Relaxed structures: P21/m HfSe3(001) on F-43m InSb(110)

3 cells of HfSe3(001) on 2 of InSb(110), with [1-10] along [001]; the film is strained by +1.2% and −0.9% in the plane and +0.1% along its normal. The learned potential PET-MAD placed the film on the substrate, for up to three pairs of terminations. DFT then relaxed up to 6 Å on each side of the interface, with the rest of the substrate held and the rest of the film rigid, and the same atoms of each slab alone.

The interface (18 Hf, 20 In, 20 Sb and 54 Se atoms), relaxed in r2SCAN+rVV10:
112
Lattice="0 6.5275 0 -9.2313 0 0 0 0 64" pbc="T T F"
Sb -4.616 5.098 7.751
Sb 0 5.098 7.751
In -6.927 3.734 8.568
In -2.311 3.734 8.568
Sb -6.917 1.583 10.346
Sb -2.302 1.583 10.346
In -9.225 6.472 10.252
In -4.609 6.472 10.252
In -6.923 3.264 12.62
In -2.308 3.264 12.62
Sb -4.616 4.896 12.62
Sb 0 4.896 12.62
In -4.616 0 14.928
In 0 0 14.928
Sb -6.923 1.632 14.928
Sb -2.308 1.632 14.928
In -6.923 3.264 17.236
In -2.308 3.264 17.236
Sb -4.616 4.896 17.236
Sb 0 4.896 17.236
In -4.616 0 19.544
In 0 0 19.544
Sb -6.923 1.632 19.544
Sb -2.308 1.632 19.544
In -6.923 3.264 21.852
In -2.308 3.264 21.852
Sb -4.616 4.896 21.852
Sb 0 4.896 21.852
In -4.616 0 24.16
In 0 0 24.16
Sb -6.923 1.632 24.16
Sb -2.308 1.632 24.16
In -2.284 3.331 26.327
In -6.94 3.276 26.538
Sb -9.223 4.929 26.514
Sb -4.629 4.891 26.487
In -4.427 0.192 28.622
In -0.192 0.132 28.75
Sb -2.3 1.957 28.716
Sb -6.961 1.475 28.805
Se -5.624 4.109 31.31
Se -4.234 6.142 31.335
Se -1.168 3.978 31.383
Se -8.938 6.1 31.409
Se -7.178 1.957 31.454
Se -2.634 1.897 31.667
Hf -0.369 1.883 32.949
Hf -6.516 6.167 32.888
Hf -3.387 4.033 32.978
Se -8.033 4.019 33.948
Se -4.973 1.852 33.976
Se -1.89 6.197 33.994
Se -8.03 0.743 34.866
Se -4.989 5.131 34.884
Se -1.867 2.943 34.957
Hf -3.426 0.759 35.925
Hf -6.503 2.935 35.925
Hf -0.349 5.111 35.925
Se -1.247 0.677 37.516
Se -5.599 0.863 37.547
Se -4.324 2.853 37.516
Se -8.676 3.039 37.547
Se -7.401 5.028 37.516
Se -2.522 5.214 37.547
Se -8.131 0.753 40.765
Se -3.231 0.933 40.803
Se -1.977 2.929 40.765
Se -6.308 3.109 40.803
Se -5.054 5.105 40.765
Se -0.154 5.284 40.803
Hf -1.055 0.854 42.395
Hf -4.132 3.03 42.395
Hf -7.209 5.206 42.395
Se -5.671 0.851 43.386
Se -8.748 3.027 43.386
Se -2.594 5.203 43.386
Se -2.592 1.943 44.351
Se -5.67 4.118 44.351
Se -8.747 6.294 44.351
Hf -7.208 1.938 45.346
Hf -1.054 4.114 45.346
Hf -4.131 6.29 45.346
Se -5.029 1.856 46.937
Se -8.106 4.032 46.937
Se -1.952 6.208 46.937
Se -0.149 2.042 46.968
Se -3.226 4.218 46.968
Se -6.303 6.394 46.968
Se -2.681 1.933 50.186
Se -7.013 2.112 50.224
Se -5.758 4.109 50.186
Se -0.859 4.288 50.224
Se -8.835 6.285 50.186
Se -3.936 6.464 50.224
Hf -4.836 2.034 51.816
Hf -7.913 4.209 51.816
Hf -1.759 6.385 51.816
Se -0.224 2.034 52.811
Se -3.301 4.21 52.811
Se -6.378 6.385 52.811
Se -3.298 0.949 53.771
Se -6.375 3.125 53.771
Se -0.221 5.3 53.771
Hf -7.919 0.946 54.776
Hf -1.765 3.122 54.776
Hf -4.842 5.298 54.776
Se -5.712 0.843 56.352
Se -0.878 1.067 56.396
Se -8.789 3.019 56.352
Se -3.955 3.243 56.396
Se -2.634 5.195 56.352
Se -7.032 5.419 56.396

The strained slab of P21/m HfSe3(001) alone (18 Hf and 54 Se atoms), relaxed in r2SCAN+rVV10:
72
Lattice="0 6.5275 0 -9.2313 0 0 0 0 38.4" pbc="T T F"
Se -7.348 1.714 6.712
Se -2.546 1.962 6.687
Se -1.194 3.89 6.712
Se -5.623 4.138 6.687
Se -4.271 6.066 6.712
Se -8.7 6.314 6.687
Hf -0.337 1.831 8.301
Hf -3.414 4.007 8.301
Hf -6.491 6.183 8.301
Se -4.952 1.831 9.297
Se -8.029 4.006 9.297
Se -1.875 6.182 9.297
Se -8.029 0.743 10.26
Se -1.875 2.919 10.26
Se -4.952 5.095 10.26
Hf -3.413 0.742 11.254
Hf -6.49 2.918 11.254
Hf -0.336 5.093 11.254
Se -1.234 0.66 12.845
Se -4.311 2.835 12.845
Se -7.388 5.011 12.845
Se -5.586 0.846 12.877
Se -8.663 3.022 12.877
Se -2.509 5.197 12.877
Se -8.118 0.736 16.094
Se -3.218 0.916 16.132
Se -1.964 2.912 16.094
Se -6.295 3.091 16.132
Se -5.041 5.088 16.094
Se -0.141 5.267 16.132
Hf -1.042 0.837 17.725
Hf -4.119 3.013 17.725
Hf -7.196 5.189 17.725
Se -5.658 0.834 18.716
Se -8.735 3.01 18.716
Se -2.58 5.186 18.716
Se -2.579 1.925 19.681
Se -5.656 4.101 19.681
Se -8.734 6.277 19.681
Hf -7.195 1.921 20.675
Hf -1.041 4.097 20.675
Hf -4.118 6.273 20.675
Se -5.016 1.839 22.266
Se -0.136 2.025 22.298
Se -8.093 4.015 22.266
Se -3.213 4.201 22.298
Se -1.939 6.191 22.266
Se -6.29 6.377 22.298
Se -2.668 1.916 25.515
Se -5.745 4.092 25.515
Se -8.822 6.268 25.515
Se -7 2.095 25.553
Se -0.846 4.271 25.553
Se -3.923 6.447 25.553
Hf -4.823 2.017 27.146
Hf -7.9 4.192 27.146
Hf -1.746 6.368 27.146
Se -0.211 2.017 28.14
Se -3.288 4.192 28.14
Se -6.365 6.368 28.14
Se -3.284 0.932 29.1
Se -6.362 3.107 29.1
Se -0.207 5.283 29.1
Hf -7.906 0.929 30.105
Hf -1.752 3.105 30.105
Hf -4.829 5.28 30.105
Se -5.698 0.826 31.682
Se -0.865 1.05 31.726
Se -8.775 3.002 31.682
Se -3.942 3.226 31.726
Se -2.621 5.178 31.682
Se -7.019 5.402 31.726
